Relaxed structures from a DFT study of interstitial O near the interface of amorphous Al2O3 on amorphous InGaZn4O7

They can include metastable forms and reference structures, such as a clean host or a free molecule. Learned potentials proposed many of the starting structures, and made any amorphous part.

A periodic cell (Al52Ga11In11O156Zn44), relaxed in r2SCAN:
274
Lattice="11 0 0 0 11 0 0 0 25.5228" pbc="T T T"
Al 3.635 1.353 0.045
Zn 0.549 1.331 0.207
Zn 3.351 4.388 0.164
O 8.531 7.716 0.166
O 5.332 4.089 0.322
Al 10.665 4.576 0.342
Zn 2.185 7.02 0.432
Zn 10.483 7.913 0.419
Zn 5.079 8.622 0.387
Ga 6.7 0.486 0.504
O 6.983 9.702 0.583
In 7.54 5.8 0.657
O 3.201 8.855 0.805
Zn 8.626 2.306 1.438
O 5.992 7.184 1.447
O 2.896 5.643 1.515
O 3.929 1.885 1.707
O 10.447 1.573 1.855
O 7.743 3.993 2.044
O 6.854 1.397 2.093
O 10.813 4.475 2.136
O 0.831 7.637 2.087
In 7.724 8.442 2.129
In 5.662 3.218 2.307
Zn 4.436 6.513 2.394
Zn 1.268 5.735 2.633
O 8.697 6.613 2.585
Zn 2.347 8.913 2.648
Zn 10.717 10.902 2.809
O 9.513 9.385 2.949
O 1.664 10.691 3.047
Ga 3.036 0.964 3.059
Zn 0.33 2.788 3.183
O 4.823 4.89 3.37
Zn 10.444 7.701 3.537
In 8.924 4.821 3.643
O 3.774 7.916 3.632
O 6.929 9.593 3.651
Zn 6.309 0.632 3.831
O 2.155 2.447 3.819
O 4.398 10.995 3.818
O 5.506 2.511 4.387
Zn 5.24 8.971 4.444
O 1.905 5.479 4.477
Ga 8.632 10.026 4.6
O 10.185 3.374 4.713
In 3.382 3.87 4.71
O 10.275 0.169 4.8
O 0.9 8.378 4.845
Zn 5.711 5.764 4.864
O 9.933 6.304 5.06
Zn 2.584 7.312 5.087
O 7.659 0.448 5.35
O 7.544 5.02 5.274
Zn 1.004 10.323 5.252
O 6.346 7.396 5.579
Zn 4.309 0.556 5.689
In 0.345 4.826 5.782
O 8.913 8.647 5.791
Zn 9.435 1.577 5.917
Ga 8.12 6.869 5.918
O 4.639 4.654 6.124
O 2.456 0.26 6.169
In 6.458 3.245 6.181
O 5.044 9.771 6.212
In 10.74 7.952 6.611
O 1.837 3.591 6.659
O 3.269 7.729 6.835
Zn 6.643 10.804 6.905
O 5.41 1.47 7.041
Zn 1.54 1.658 7.023
O 8.216 2.48 7.14
Zn 5.369 8.164 7.254
O 0.581 6.175 7.444
O 0.788 9.524 7.421
Zn 2.865 9.616 7.383
O 10.726 1.494 7.589
O 8.75 6.905 7.737
Zn 4.697 5.119 8.003
O 6.269 4.044 8.215
Zn 2.361 6.799 8.228
O 6.764 9.612 8.417
Zn 9.726 2.877 8.539
Ga 1.995 3.84 8.524
O 5.609 6.764 8.541
Zn 4.256 1.189 8.576
Zn 0.074 10.848 8.627
Zn 7.013 2.349 8.782
O 2.582 2.122 8.884
Zn 7.318 5.632 8.852
O 3.867 10.305 8.92
Zn 10.259 5.732 8.956
O 3.126 5.131 9.137
In 8.354 8.516 9.168
O 8.81 4.478 9.339
O 0.413 4.009 9.412
O 9.542 10.146 9.678
O 5.712 1.393 9.929
O 2.369 7.735 9.853
O 8.581 2.046 10.062
Zn 5.709 10.231 10.068
O 1.181 10.972 10.248
O 10.443 7.156 10.254
O 7.542 7.074 10.428
Zn 5.535 7.28 10.4
In 2.861 9.612 10.683
Ga 8.583 0.376 10.809
In 2.159 1.7 10.974
Ga 8.441 3.682 11.099
Ga 1.089 7.267 11.055
Zn 3.479 5.111 11.224
O 4.78 8.845 11.245
O 6.618 3.908 11.336
O 7.211 10.335 11.319
Ga 5.426 2.479 11.378
Zn 0.426 4.402 11.371
Zn 10.802 9.986 11.404
O 3.722 3.188 11.504
Zn 8.993 6.947 11.74
O 3.501 0.317 11.806
O 9.623 4.939 11.835
O 4.952 6.139 11.943
O 1.715 5.772 12.041
O 1.209 8.816 12.042
O 9.792 0.426 12.18
O 0.738 2.666 12.155
O 9.419 8.65 12.643
Zn 6.484 5.303 12.764
O 8.467 2.643 12.868
Zn 4.752 7.845 12.977
Zn 7.757 9.578 13.01
O 5.653 1.623 13.112
Ga 10.197 1.986 13.125
Al 4.138 0.531 13.406
O 8.017 6.229 13.598
Zn 0.028 8.58 13.689
Zn 9.68 5.274 13.788
O 3.023 7.526 13.863
Zn 4.324 3.261 14.045
Al 2.017 6.066 14.015
Ga 7.126 2.419 14.1
Zn 1.587 2.683 14.139
O 6.36 8.32 14.092
O 2.733 4.42 14.215
O 0.231 6.662 14.218
O 3.21 1.659 14.284
O 6.199 4.069 14.322
O 4.247 9.979 14.319
O 0.221 1.243 14.405
O 10.531 3.72 14.393
O 7.225 10.639 14.588
O 1.258 9.621 14.826
Al 2.877 8.915 14.926
Al 7.588 7.307 14.961
Al 5.806 9.757 15.241
Al 0.389 10.995 15.546
O 7.816 1.887 15.749
O 9.071 7.809 15.823
O 9.733 10.412 15.937
Al 8.149 0.178 15.958
Al 5.91 4.77 16.045
O 4.356 5.683 15.991
O 1.834 6.001 15.976
Al 0.197 6.702 16.046
O 4.603 3.239 16.139
Al 10.766 3.76 16.113
Al 2.972 4.426 16.134
O 6.829 6.369 16.22
O 1.502 3.246 16.255
O 5.337 0.153 16.542
O 10.121 5.407 16.596
O 3.21 8.41 16.571
O 6.397 8.896 16.685
Al 9.75 8.955 16.948
O 7.409 4.146 16.975
O 0.922 0.526 17.055
Al 4.846 1.778 17.092
O 0.353 8.186 17.055
O 9.858 2.849 17.248
Al 3.525 6.481 17.39
Al 1.625 1.992 17.534
Al 7.968 2.515 17.519
Al 8.562 5.354 17.546
O 7.754 0.016 17.707
Al 6.434 7.449 17.782
Al 1.949 8.65 17.813
O 3.299 1.538 17.937
O 3.078 4.713 17.922
Al 6.098 10.241 17.961
O 6.174 2.327 18.193
O 5.041 6.536 18.416
O 7.794 6.593 18.566
O 2.445 7.194 18.61
O 9.484 9.407 18.647
O 2.251 10.03 18.824
O 1.098 2.928 18.935
O 8.784 1.883 19.101
Al 10.196 3.049 19.111
O 9.172 4.555 19.104
O 5.981 8.813 19.059
Al 8.961 0.12 19.233
Al 3.351 0.342 19.244
O 5.111 0.13 19.313
Al 2.524 4.183 19.485
Al 5.763 3.087 19.713
O 1.135 5.296 20.05
Al 10.031 8.469 20.025
O 3.967 3.104 20.113
O 6.462 4.686 20.06
Al 5.192 5.923 20.065
O 0.754 8.399 20.117
O 10.711 0.23 20.221
Al 8.19 5.618 20.158
Al 2.036 6.958 20.318
Al 1.213 10.126 20.406
O 9.384 6.955 20.451
O 7.769 10.761 20.541
O 3.56 5.585 20.611
Al 5.042 8.648 20.556
Al 6.13 0.331 20.84
O 2.474 0.411 20.786
O 10.522 2.999 20.961
O 3.315 8.35 20.973
O 5.938 2.053 21.142
O 5.85 7.156 21.168
Al 0.565 4.35 21.39
O 9.548 9.138 21.613
Al 10.774 1.377 21.658
O 5.31 9.988 21.656
Al 4.314 2.622 21.852
O 2.159 3.774 22.024
O 8.359 5.598 22.047
O 1.839 6.661 22.134
Al 9.042 7.328 22.168
Al 8.403 10.377 22.212
O 0.977 10.049 22.349
O 9.336 0.924 22.533
Al 3.247 5.345 22.484
Al 2.38 0.311 22.577
Al 2.979 8.079 22.749
O 3.989 1.147 22.777
O 4.638 4.122 22.796
O 1.099 1.603 22.928
O 10.835 4.857 22.934
O 6.897 0.237 23.026
O 8.103 3.177 22.963
O 7.616 7.969 22.958
O 4.208 6.824 23.143
Al 5.969 7.222 23.054
Al 9.083 4.665 23.311
O 10.44 7.489 23.287
Al 10.64 9.308 23.381
Al 5.103 10.566 23.392
O 3.276 9.851 23.499
Al 8.041 1.493 23.618
Al 1.654 3.252 23.748
Al 0.84 6.367 23.664
O 6.951 3.036 23.913
O 8.98 9.865 23.904
Al 5.748 4.336 24.143
O 2.259 5.09 24.086
O 5.745 8.847 24.101
O 6.517 5.889 24.2
O 1.954 7.864 24.241
Al 7.682 8.862 24.552
O 3.038 2.746 24.752
Al 2.134 9.58 25.019
O 5.088 0.443 25.089
O 0.404 3.166 25.096
O 9.055 4.717 25.093
O 0.312 9.543 25.094
O 8.237 1.288 25.344
O 0.321 6.147 25.429
O 2.186 0.332 25.507

A periodic cell (Al52Ga11In11O156Zn44), relaxed in r2SCAN:
274
Lattice="11 0 0 0 11 0 0 0 25.5228" pbc="T T T"
Al 3.619 1.358 0.015
Zn 3.58 4.424 0.051
Zn 0.558 1.337 0.217
O 5.537 3.926 0.169
O 8.543 7.737 0.164
Al 10.662 4.587 0.374
Zn 2.226 6.979 0.396
Zn 10.497 7.901 0.437
Zn 5.08 8.632 0.366
Ga 6.644 0.494 0.505
O 6.995 9.721 0.577
In 7.53 5.8 0.652
O 3.202 8.843 0.794
Zn 8.617 2.296 1.403
O 5.999 7.194 1.423
O 2.986 5.612 1.45
O 3.978 1.848 1.688
O 10.419 1.553 1.841
O 6.882 1.358 2.113
O 7.764 3.976 2.062
O 0.869 7.604 2.093
In 7.741 8.443 2.117
O 10.841 4.479 2.163
In 5.703 3.188 2.268
Zn 4.458 6.52 2.392
Zn 1.351 5.701 2.596
O 8.693 6.6 2.571
Zn 2.36 8.896 2.641
Zn 10.726 10.89 2.803
O 9.538 9.362 2.948
Ga 3.06 0.948 3.038
O 1.677 10.68 3.034
Zn 0.333 2.77 3.172
O 4.874 4.873 3.322
Zn 10.475 7.677 3.528
In 8.948 4.813 3.638
O 3.794 7.907 3.631
O 6.95 9.576 3.651
Zn 6.316 0.616 3.842
O 2.171 2.433 3.789
O 4.407 10.979 3.823
O 5.492 2.507 4.38
Zn 5.264 8.955 4.447
O 1.955 5.457 4.456
Ga 8.648 10.011 4.598
O 10.204 3.356 4.716
In 3.434 3.838 4.665
O 10.287 0.158 4.794
Zn 5.742 5.75 4.832
O 0.926 8.37 4.845
O 9.962 6.295 5.045
Zn 2.607 7.295 5.084
Zn 1.022 10.316 5.231
O 7.568 5.013 5.273
O 7.671 0.434 5.35
O 6.354 7.381 5.574
Zn 4.31 0.534 5.695
In 0.383 4.815 5.758
O 8.926 8.633 5.792
Zn 9.444 1.576 5.907
Ga 8.131 6.857 5.914
O 4.653 4.658 6.096
O 2.457 0.247 6.177
In 6.461 3.239 6.173
O 5.066 9.761 6.211
In 10.757 7.94 6.6
O 1.848 3.578 6.663
O 3.274 7.724 6.836
Zn 6.656 10.796 6.909
O 5.412 1.461 7.041
Zn 1.54 1.65 7.024
O 8.213 2.47 7.134
Zn 5.369 8.153 7.25
O 0.59 6.161 7.436
O 0.785 9.509 7.436
Zn 2.848 9.603 7.397
O 10.724 1.488 7.588
O 8.751 6.888 7.735
Zn 4.694 5.117 7.979
O 6.264 4.038 8.206
Zn 2.364 6.791 8.226
O 6.775 9.611 8.427
Zn 9.716 2.871 8.532
Ga 1.993 3.833 8.525
O 5.605 6.758 8.543
Zn 4.247 1.182 8.571
Zn 0.066 10.842 8.627
Zn 7 2.338 8.773
Zn 7.311 5.625 8.85
O 2.577 2.116 8.894
Zn 10.258 5.723 8.943
O 3.866 10.296 8.921
O 3.131 5.125 9.13
In 8.366 8.502 9.164
O 8.807 4.473 9.337
O 0.414 4.005 9.421
O 9.538 10.14 9.688
O 2.365 7.734 9.849
O 5.697 1.393 9.93
O 8.571 2.041 10.051
Zn 5.711 10.229 10.068
O 10.429 7.152 10.246
O 1.176 10.973 10.249
O 7.535 7.072 10.429
Zn 5.529 7.283 10.399
In 2.857 9.611 10.685
Ga 8.576 0.377 10.811
In 2.143 1.702 10.984
Ga 1.077 7.266 11.043
Ga 8.427 3.678 11.09
Zn 3.47 5.12 11.218
O 6.602 3.914 11.326
O 4.777 8.848 11.253
O 7.198 10.351 11.333
Ga 5.407 2.485 11.371
Zn 0.416 4.399 11.377
Zn 10.8 9.992 11.404
O 3.704 3.194 11.511
Zn 8.984 6.944 11.744
O 3.477 0.312 11.822
O 9.61 4.932 11.841
O 4.939 6.15 11.947
O 1.704 5.777 12.036
O 1.195 8.81 12.036
O 9.786 0.424 12.183
O 0.723 2.666 12.182
O 9.403 8.64 12.663
O 8.435 2.622 12.837
Zn 6.472 5.309 12.754
Zn 4.753 7.856 12.99
Zn 7.753 9.595 13.016
O 5.624 1.631 13.109
Ga 10.168 1.985 13.141
Al 4.122 0.531 13.418
O 8 6.229 13.607
Zn 0.03 8.566 13.681
Zn 9.662 5.263 13.793
O 3.015 7.537 13.868
Zn 4.293 3.267 14.047
Al 2.002 6.077 14.015
Ga 7.097 2.43 14.074
Zn 1.563 2.665 14.15
O 6.362 8.347 14.117
O 2.693 4.42 14.214
O 0.207 6.643 14.212
O 3.188 1.656 14.294
O 6.172 4.081 14.312
O 0.181 1.229 14.431
O 10.429 3.671 14.421
O 4.248 9.992 14.353
O 7.226 10.675 14.585
O 1.249 9.608 14.83
Al 2.876 8.916 14.946
Al 7.589 7.314 14.963
Al 5.822 9.79 15.266
Al 0.366 10.966 15.554
O 7.816 1.911 15.715
O 9.103 7.731 15.854
O 9.705 10.374 15.946
Al 8.149 0.198 15.964
Al 5.877 4.812 16.028
O 4.323 5.709 15.973
O 1.816 6.023 15.966
Al 0.166 6.694 16.048
O 4.571 3.266 16.13
Al 10.706 3.693 16.133
Al 2.935 4.447 16.125
O 1.458 3.233 16.246
O 6.771 6.428 16.218
O 5.369 0.202 16.567
O 10.131 5.358 16.613
O 3.207 8.424 16.596
O 6.509 8.982 16.715
O 7.43 4.209 16.908
Al 9.741 8.924 16.967
O 0.892 0.503 17.067
Al 4.836 1.832 17.12
O 0.353 8.183 17.075
O 9.815 2.762 17.319
Al 7.888 2.568 17.439
Al 3.51 6.501 17.39
Al 1.619 1.969 17.518
Al 8.553 5.417 17.533
O 7.801 0.146 17.747
Al 6.415 7.498 17.789
O 3.284 1.535 17.927
O 3.046 4.746 17.899
Al 1.947 8.674 17.85
Al 6.113 10.319 18.003
O 6.173 2.416 18.16
O 5.032 6.553 18.412
O 7.786 6.641 18.559
O 2.437 7.206 18.63
O 9.455 9.396 18.66
O 1.098 2.944 18.895
O 2.284 10.063 18.861
O 5.907 8.859 19.045
Al 10.261 3.175 19.119
O 9.183 4.612 19.077
O 8.693 2.007 19.184
Al 8.952 0.08 19.262
O 5.156 0.232 19.341
Al 3.379 0.407 19.296
Al 2.563 4.174 19.463
Al 6.011 3.026 19.845
O 3.959 3.117 20.082
O 6.479 4.747 20.092
O 1.157 5.263 20.073
Al 5.189 5.938 20.066
O 0.742 8.43 20.115
Al 10.015 8.485 20.063
O 10.648 0.276 20.211
Al 8.174 5.622 20.165
O 7.745 2.314 20.273
Al 2.05 6.948 20.336
Al 1.205 10.158 20.409
O 9.345 6.982 20.472
O 7.764 10.704 20.549
O 3.568 5.606 20.642
Al 5.012 8.681 20.57
O 2.432 0.468 20.811
Al 6.162 0.405 20.927
O 10.557 3.029 20.933
O 3.286 8.354 20.992
O 5.833 7.196 21.175
O 5.724 2.057 21.329
Al 0.615 4.345 21.442
O 5.249 10.041 21.646
Al 10.735 1.424 21.675
O 9.556 9.174 21.65
Al 4.111 2.672 21.857
O 8.396 5.549 22.044
O 2.229 3.726 22.072
O 1.82 6.636 22.143
Al 9.034 7.289 22.199
Al 8.41 10.441 22.236
O 0.922 10.102 22.347
O 9.244 1.088 22.527
Al 3.297 5.355 22.528
Al 2.308 0.338 22.615
O 4.68 4.113 22.84
Al 2.961 8.077 22.761
O 3.862 1.186 22.878
O 6.847 0.305 22.962
O 1.024 1.64 22.961
O 10.814 4.774 22.981
O 7.627 7.961 22.978
Al 5.967 7.235 23.064
O 4.204 6.848 23.169
Al 8.966 4.565 23.349
O 10.435 7.481 23.292
O 7.555 3.379 23.395
Al 10.615 9.304 23.382
Al 5.029 10.584 23.38
Al 7.895 1.655 23.523
O 3.232 9.837 23.496
Al 0.822 6.352 23.677
Al 1.616 3.285 23.814
O 8.964 9.928 23.907
Al 6.036 4.225 23.978
O 2.265 5.106 24.096
O 5.747 8.877 24.083
O 6.533 5.893 24.183
O 1.927 7.861 24.239
Al 7.687 8.881 24.553
O 2.981 2.776 24.824
Al 2.116 9.568 25.027
O 5.054 0.414 25.077
O 0.368 3.166 25.142
O 9.064 4.736 25.132
O 0.293 9.536 25.094
O 8.009 1.468 25.256
O 0.331 6.146 25.445
O 2.172 0.325 25.5

A periodic cell (Al52Ga11In11O156Zn44), relaxed in r2SCAN:
274
Lattice="11 0 0 0 11 0 0 0 25.5228" pbc="T T T"
O 2.188 0.341 0.005
Al 3.633 1.369 0.067
Zn 3.563 4.417 0.065
Zn 0.57 1.363 0.203
O 5.506 3.921 0.199
O 8.537 7.729 0.176
Al 10.653 4.588 0.291
Zn 2.222 6.982 0.375
Zn 10.498 7.91 0.433
Zn 5.079 8.619 0.413
Ga 6.663 0.505 0.491
In 7.578 5.788 0.597
O 6.975 9.721 0.603
O 3.194 8.85 0.789
Zn 8.624 2.327 1.367
O 2.977 5.622 1.447
O 6.023 7.181 1.45
O 3.959 1.883 1.722
O 10.429 1.57 1.818
O 7.775 4.013 2.029
O 6.888 1.381 2.097
O 10.834 4.474 2.096
O 0.864 7.613 2.075
In 7.736 8.431 2.138
In 5.713 3.208 2.277
Zn 4.459 6.518 2.39
Zn 1.324 5.701 2.569
O 8.763 6.631 2.595
Zn 2.348 8.898 2.636
Zn 10.716 10.912 2.795
O 9.53 9.384 2.947
O 1.671 10.685 3.044
Ga 3.05 0.956 3.062
Zn 0.334 2.794 3.145
O 4.86 4.877 3.334
Zn 10.463 7.681 3.511
In 8.953 4.824 3.628
O 3.79 7.914 3.623
O 6.946 9.584 3.66
Zn 6.326 0.627 3.83
O 2.157 2.439 3.806
O 4.411 10.989 3.823
O 5.523 2.511 4.376
O 1.934 5.465 4.438
Zn 5.255 8.964 4.444
Ga 8.651 10.017 4.602
O 10.207 3.375 4.691
In 3.416 3.854 4.669
O 10.29 0.17 4.793
Zn 5.737 5.752 4.84
O 0.92 8.374 4.827
O 9.956 6.302 5.074
Zn 2.6 7.297 5.073
Zn 1.028 10.322 5.211
O 7.565 5.013 5.26
O 7.674 0.44 5.355
O 6.359 7.383 5.575
Zn 4.318 0.542 5.695
In 0.376 4.821 5.76
O 8.924 8.644 5.805
Zn 9.444 1.571 5.915
Ga 8.137 6.859 5.915
O 4.65 4.653 6.1
O 2.461 0.25 6.168
In 6.47 3.24 6.171
O 5.058 9.76 6.215
In 10.764 7.944 6.589
O 1.844 3.583 6.659
O 3.27 7.719 6.829
Zn 6.654 10.794 6.905
O 5.418 1.464 7.04
Zn 1.541 1.651 7.016
O 8.225 2.478 7.139
Zn 5.367 8.147 7.245
O 0.593 6.167 7.44
O 0.796 9.504 7.435
Zn 2.86 9.606 7.385
O 10.729 1.486 7.593
O 8.742 6.883 7.74
Zn 4.697 5.115 7.982
O 6.271 4.041 8.205
Zn 2.363 6.798 8.232
O 6.773 9.617 8.429
Zn 9.728 2.871 8.541
Ga 1.996 3.835 8.521
O 5.607 6.758 8.542
Zn 4.258 1.183 8.572
Zn 0.073 10.836 8.625
Zn 7.013 2.346 8.778
Zn 7.32 5.627 8.844
O 2.584 2.117 8.886
Zn 10.263 5.727 8.947
O 3.869 10.299 8.92
O 3.134 5.124 9.132
In 8.362 8.504 9.151
O 8.812 4.473 9.345
O 0.417 4.005 9.418
O 9.539 10.137 9.686
O 5.708 1.397 9.931
O 2.379 7.722 9.867
O 8.579 2.042 10.069
Zn 5.713 10.228 10.072
O 1.181 10.965 10.249
O 10.447 7.148 10.255
O 7.543 7.077 10.428
Zn 5.537 7.276 10.4
In 2.862 9.608 10.684
Ga 8.578 0.369 10.813
In 2.156 1.698 10.972
Ga 8.438 3.682 11.1
Ga 1.09 7.261 11.063
Zn 3.477 5.113 11.217
O 4.781 8.841 11.25
O 7.197 10.353 11.344
Ga 5.42 2.479 11.381
O 6.618 3.904 11.353
Zn 0.422 4.398 11.376
Zn 10.801 9.979 11.398
O 3.716 3.19 11.515
Zn 8.993 6.947 11.737
O 3.495 0.316 11.813
O 9.619 4.94 11.84
O 4.95 6.136 11.948
O 1.204 8.812 12.049
O 1.712 5.766 12.053
O 9.791 0.415 12.184
O 0.734 2.658 12.16
O 9.409 8.643 12.656
Zn 6.481 5.303 12.775
O 8.471 2.645 12.883
Zn 4.748 7.84 12.98
Zn 7.747 9.572 13.02
O 5.642 1.63 13.123
Ga 10.195 1.974 13.123
Al 4.13 0.536 13.413
O 8.011 6.225 13.62
Zn 0.023 8.588 13.695
Zn 9.678 5.28 13.79
O 3.017 7.525 13.871
Al 2.008 6.067 14.028
Ga 7.118 2.424 14.102
Zn 4.312 3.265 14.057
O 6.348 8.308 14.115
Zn 1.574 2.689 14.152
O 2.719 4.42 14.244
O 0.227 6.672 14.232
O 3.196 1.66 14.293
O 6.191 4.072 14.342
O 4.242 9.982 14.323
O 0.2 1.254 14.431
O 10.555 3.74 14.395
O 7.213 10.628 14.603
O 1.252 9.633 14.843
Al 2.871 8.921 14.924
Al 7.585 7.303 14.982
Al 5.794 9.746 15.257
Al 0.376 0.003 15.569
O 7.795 1.882 15.754
O 9.069 7.808 15.847
Al 8.139 0.173 15.967
O 4.351 5.684 16.018
O 1.825 6.01 15.998
O 9.723 10.411 15.962
Al 10.756 3.774 16.116
Al 5.904 4.773 16.066
Al 0.182 6.71 16.059
O 4.58 3.24 16.154
Al 2.96 4.428 16.159
O 1.484 3.259 16.308
O 6.839 6.368 16.255
O 5.309 0.146 16.563
O 10.108 5.412 16.613
O 3.215 8.419 16.569
O 6.398 8.898 16.706
O 7.399 4.148 17.007
Al 9.737 8.955 16.98
O 0.891 0.545 17.084
Al 4.815 1.776 17.098
O 0.347 8.196 17.07
O 9.839 2.847 17.233
Al 3.521 6.486 17.411
Al 7.937 2.503 17.515
Al 1.589 2.006 17.584
Al 8.551 5.365 17.576
O 7.743 0.024 17.719
Al 6.443 7.454 17.813
Al 1.95 8.661 17.792
O 3.27 1.553 17.964
O 3.065 4.718 17.951
Al 6.087 10.246 17.98
O 6.153 2.317 18.189
O 5.037 6.547 18.434
O 7.802 6.601 18.616
O 2.437 7.22 18.622
O 9.461 9.391 18.684
O 2.231 10.043 18.811
O 1.03 2.905 19.022
O 8.764 1.893 19.099
Al 10.161 3.041 19.06
O 9.198 4.564 19.123
O 5.977 8.82 19.077
O 5.094 0.131 19.337
Al 8.936 0.125 19.254
Al 3.343 0.344 19.254
Al 2.555 4.219 19.54
Al 5.769 3.089 19.707
O 1.139 5.318 20.042
O 3.969 3.105 20.119
O 6.465 4.682 20.057
Al 5.21 5.927 20.079
Al 9.996 8.46 20.082
O 10.67 0.259 20.194
Al 8.205 5.589 20.223
O 0.733 8.434 20.178
Al 2.026 6.996 20.329
Al 1.166 10.168 20.344
O 9.424 6.919 20.528
O 3.575 5.583 20.626
Al 5.032 8.646 20.566
O 7.747 10.778 20.563
O 2.437 0.408 20.785
Al 6.111 0.337 20.88
O 3.298 8.355 20.977
O 5.949 2.068 21.136
O 10.496 2.98 21.065
O 5.839 7.164 21.184
Al 0.6 4.453 21.436
O 9.489 9.162 21.642
O 9.183 3.309 21.684
O 5.285 9.977 21.67
Al 10.828 1.134 21.811
Al 4.34 2.638 21.851
O 2.174 3.805 22.022
O 8.223 5.663 22.108
O 1.832 6.661 22.133
Al 9.006 7.312 22.237
O 0.774 10.303 22.346
Al 8.339 10.395 22.26
Al 3.289 5.349 22.512
Al 2.38 0.358 22.582
O 9.279 0.952 22.584
O 3.998 1.155 22.748
O 4.704 4.105 22.813
Al 2.98 8.071 22.752
O 10.813 4.941 22.921
O 6.826 0.316 22.983
O 1.139 1.669 22.966
O 7.585 8.025 22.99
O 4.203 6.839 23.147
Al 5.964 7.228 23.076
Al 8.977 4.457 23.151
O 10.428 7.555 23.311
O 7.441 3.354 23.428
Al 10.569 9.358 23.422
Al 5.069 10.572 23.395
Al 7.922 1.663 23.504
O 3.191 9.877 23.456
Al 0.799 6.394 23.652
Al 1.687 3.292 23.776
Al 6.016 4.241 24.022
O 8.926 9.911 23.951
O 2.293 5.107 24.091
O 5.699 8.879 24.116
O 6.457 5.923 24.247
O 1.933 7.891 24.223
Al 7.656 8.878 24.592
O 3.061 2.754 24.758
O 9.072 4.69 25.012
Al 2.114 9.592 25.03
O 5.049 0.427 25.084
O 0.418 3.181 25.08
O 0.295 9.571 25.105
O 8.045 1.452 25.244
O 0.331 6.161 25.42
